Relaxed structures: Pbcn CaNb2O6(100) on Fd-3m Si(110)

2 cells of CaNb2O6(100) on 3 of Si(110), with [001] along [001]; the film is strained by +4.3% and +0.4% in the plane and −2.3% along its normal. The learned potential PET-MAD placed the film on the substrate, for up to three pairs of terminations. DFT then relaxed up to 6 Å on each side of the interface, with the rest of the substrate held and the rest of the film rigid, and the same atoms of each slab alone.

The interface (12 Ca, 6 H, 24 Nb, 72 O and 72 Si atoms), relaxed in r2SCAN+rVV10:
186
Lattice="0 5.431 0 -11.5209 0 0 0 0 60.48" pbc="T T F"
H -11.513 2.223 7.38
H -7.673 2.223 7.38
H -3.832 2.223 7.38
H -9.589 4.58 7.38
H -5.749 4.58 7.38
H -1.909 4.58 7.38
Si -9.593 0.02 8.595
Si -5.753 0.02 8.595
Si -1.913 0.02 8.595
Si -11.513 1.355 8.596
Si -7.672 1.355 8.596
Si -3.832 1.355 8.596
Si -11.515 2.723 10.496
Si -7.675 2.723 10.496
Si -3.834 2.723 10.496
Si -9.594 4.077 10.494
Si -5.754 4.077 10.494
Si -1.914 4.077 10.494
Si -9.599 0.004 12.41
Si -5.758 0.004 12.41
Si -1.918 0.004 12.41
Si -11.517 1.359 12.408
Si -7.677 1.359 12.408
Si -3.836 1.359 12.408
Si -7.681 2.716 14.323
Si -3.84 2.716 14.323
Si 0 2.716 14.323
Si -9.601 4.073 14.323
Si -5.76 4.073 14.323
Si -1.92 4.073 14.323
Si -9.601 0 16.243
Si -5.76 0 16.243
Si -1.92 0 16.243
Si -7.681 1.358 16.243
Si -3.84 1.358 16.243
Si 0 1.358 16.243
Si -7.681 2.716 18.163
Si -3.84 2.716 18.163
Si 0 2.716 18.163
Si -9.601 4.073 18.163
Si -5.76 4.073 18.163
Si -1.92 4.073 18.163
Si -9.601 0 20.083
Si -5.76 0 20.083
Si -1.92 0 20.083
Si -7.681 1.358 20.083
Si -3.84 1.358 20.083
Si 0 1.358 20.083
Si -7.681 2.716 22.003
Si -3.84 2.716 22.003
Si 0 2.716 22.003
Si -9.601 4.073 22.003
Si -5.76 4.073 22.003
Si -1.92 4.073 22.003
Si -9.601 0 23.924
Si -5.76 0 23.924
Si -1.92 0 23.924
Si -7.681 1.358 23.924
Si -3.84 1.358 23.924
Si 0 1.358 23.924
Si -0.001 2.724 25.85
Si -7.676 2.713 25.855
Si -3.843 2.707 25.862
Si -9.596 4.083 25.857
Si -5.761 4.079 25.868
Si -1.924 4.081 25.861
Si -7.65 1.312 27.792
Si -3.863 1.282 27.788
Si -0.008 1.309 27.771
Si -9.593 5.418 27.795
Si -1.924 5.381 27.825
Si -5.765 5.34 27.863
Si -7.61 3.131 29.234
Si -3.914 3.123 29.186
Si -0.009 3.049 29.286
Si -9.593 4.194 29.832
Si -1.948 4.161 29.885
Si -5.75 4.286 30.041
Ca -8.7 0.833 31.924
Ca -2.933 0.837 31.914
O -8.016 2.752 32.735
O -6.846 5.405 32.691
O -1.107 5.416 32.737
O -2.25 2.748 32.75
O -10.582 1.915 32.867
O -4.818 1.913 32.864
O -4.121 4.746 32.928
O -9.877 4.753 32.954
Nb -11.348 0.441 33.866
Nb -5.585 0.44 33.851
Nb -9.289 3.191 33.907
Nb -3.53 3.193 33.908
O -9.395 1.392 35.018
O -3.638 1.39 35.017
O -11.152 4.083 34.995
O -5.393 4.086 34.99
O -6.534 1.387 35.241
O -0.772 1.388 35.257
O -8.26 4.099 35.275
O -2.505 4.1 35.276
Nb -8.429 0.451 36.387
Nb -2.669 0.452 36.387
Nb -6.371 3.168 36.389
Nb -0.611 3.167 36.391
O -7.79 2.007 37.363
O -2.03 2.007 37.363
O -6.992 4.729 37.357
O -1.231 4.729 37.357
O -10.851 2.644 37.516
O -5.09 2.644 37.516
O -9.706 5.344 37.504
O -3.946 5.344 37.504
Ca -5.788 0.752 38.793
Ca -0.027 0.752 38.793
Ca -9.016 3.472 38.8
Ca -3.255 3.472 38.8
O -9.714 1.585 40.081
O -3.953 1.585 40.081
O -10.858 4.315 40.088
O -5.097 4.315 40.088
O -7.009 2.214 40.235
O -1.248 2.214 40.235
O -7.814 4.922 40.238
O -2.053 4.922 40.238
Nb -8.449 1.036 41.212
Nb -2.689 1.036 41.212
Nb -6.366 3.751 41.207
Nb -0.606 3.751 41.207
O -6.58 0.124 42.336
O -0.819 0.124 42.336
O -8.262 2.833 42.333
O -2.501 2.833 42.333
O -9.457 0.124 42.576
O -3.696 0.124 42.576
O -11.142 2.83 42.577
O -5.382 2.83 42.577
Nb -11.331 1.037 43.699
Nb -5.571 1.037 43.699
Nb -9.246 3.752 43.706
Nb -3.485 3.752 43.706
O -9.89 2.217 44.678
O -4.13 2.217 44.678
O -10.692 4.924 44.672
O -4.931 4.924 44.672
O -6.833 1.58 44.835
O -1.073 1.58 44.835
O -7.974 4.313 44.824
O -2.214 4.313 44.824
Ca -8.667 0.751 46.119
Ca -2.906 0.751 46.119
Ca -6.134 3.471 46.112
Ca -0.374 3.471 46.112
O -7.967 2.642 47.4
O -2.207 2.642 47.4
O -6.83 5.344 47.409
O -1.07 5.344 47.409
O -10.671 2.005 47.551
O -4.911 2.005 47.551
O -9.874 4.729 47.557
O -4.113 4.729 47.557
Nb -11.302 0.456 48.521
Nb -5.541 0.456 48.521
Nb -9.239 3.175 48.528
Nb -3.478 3.175 48.528
O -9.407 1.383 49.634
O -3.647 1.383 49.634
O -11.121 4.096 49.667
O -5.361 4.096 49.667
O -6.508 1.366 49.927
O -0.748 1.366 49.927
O -8.261 4.093 49.895
O -2.501 4.093 49.895
Nb -8.375 0.481 50.996
Nb -2.615 0.481 50.996
Nb -6.319 3.166 51.062
Nb -0.558 3.166 51.062
O -7.794 2.032 51.97
O -2.033 2.032 51.97
O -7.094 4.62 52.045
O -1.334 4.62 52.045
O -9.649 0.022 52.147
O -3.889 0.022 52.147
O -10.827 2.711 52.227
O -5.066 2.711 52.227
Ca -8.979 3.547 52.962
Ca -3.219 3.547 52.962

The strained slab of Pbcn CaNb2O6(100) alone (12 Ca, 24 Nb and 72 O atoms), relaxed in r2SCAN+rVV10:
108
Lattice="0 5.431 0 -11.5209 0 0 0 0 34.56" pbc="T T F"
Ca -8.695 0.746 6.791
Ca -2.935 0.746 6.791
O -6.85 5.326 7.506
O -1.089 5.326 7.506
O -8.025 2.652 7.591
O -2.265 2.652 7.591
O -10.579 1.813 7.698
O -4.818 1.813 7.698
O -9.885 4.656 7.757
O -4.124 4.656 7.757
Nb -11.359 0.345 8.677
Nb -5.599 0.345 8.677
Nb -9.306 3.103 8.741
Nb -3.545 3.103 8.741
O -9.404 1.298 9.848
O -3.644 1.298 9.848
O -11.165 3.99 9.812
O -5.404 3.99 9.812
O -6.542 1.293 10.069
O -0.782 1.293 10.069
O -8.271 4.013 10.103
O -2.511 4.013 10.103
Nb -8.434 0.36 11.211
Nb -2.674 0.36 11.211
Nb -6.378 3.075 11.219
Nb -0.617 3.075 11.218
O -7.793 1.915 12.188
O -2.032 1.915 12.188
O -6.994 4.638 12.182
O -1.234 4.638 12.182
O -10.853 2.553 12.342
O -5.093 2.553 12.342
O -9.709 5.252 12.329
O -3.948 5.252 12.329
Ca -5.79 0.661 13.619
Ca -0.03 0.661 13.619
Ca -9.018 3.38 13.625
Ca -3.258 3.38 13.625
O -9.716 1.494 14.906
O -3.956 1.494 14.906
O -10.86 4.224 14.914
O -5.1 4.224 14.914
O -7.011 2.123 15.06
O -1.251 2.123 15.06
O -7.816 4.83 15.064
O -2.056 4.83 15.064
Nb -8.452 0.945 16.037
Nb -2.691 0.945 16.037
Nb -6.369 3.66 16.033
Nb -0.609 3.66 16.033
O -6.582 0.033 17.162
O -0.822 0.033 17.162
O -8.264 2.742 17.159
O -2.504 2.742 17.159
O -9.459 0.033 17.401
O -3.699 0.033 17.401
O -11.145 2.738 17.403
O -5.385 2.738 17.403
Nb -11.334 0.946 18.524
Nb -5.573 0.946 18.524
Nb -9.248 3.661 18.532
Nb -3.488 3.661 18.532
O -9.893 2.126 19.504
O -4.133 2.126 19.504
O -10.694 4.833 19.498
O -4.934 4.833 19.498
O -7.977 4.222 19.649
O -2.216 4.222 19.649
O -6.836 1.488 19.66
O -1.075 1.488 19.66
Ca -8.669 0.659 20.944
Ca -2.909 0.659 20.944
Ca -6.137 3.379 20.938
Ca -0.377 3.379 20.938
O -7.97 2.55 22.226
O -2.209 2.55 22.226
O -6.833 5.253 22.234
O -1.072 5.253 22.234
O -10.674 1.913 22.377
O -4.913 1.913 22.377
O -9.877 4.638 22.382
O -4.116 4.638 22.382
Nb -11.304 0.364 23.347
Nb -5.544 0.364 23.347
Nb -9.241 3.083 23.354
Nb -3.481 3.083 23.354
O -9.41 1.291 24.459
O -3.65 1.291 24.459
O -11.124 4.005 24.492
O -5.364 4.005 24.492
O -8.264 4.001 24.72
O -2.503 4.001 24.72
O -6.511 1.275 24.752
O -0.751 1.275 24.752
Nb -8.378 0.39 25.822
Nb -2.617 0.39 25.822
Nb -6.322 3.074 25.887
Nb -0.561 3.074 25.887
O -7.797 1.94 26.796
O -2.036 1.94 26.796
O -7.097 4.529 26.87
O -1.337 4.529 26.87
O -9.652 5.361 26.972
O -3.891 5.361 26.972
O -10.829 2.619 27.052
O -5.069 2.619 27.052
Ca -8.982 3.455 27.787
Ca -3.221 3.455 27.787
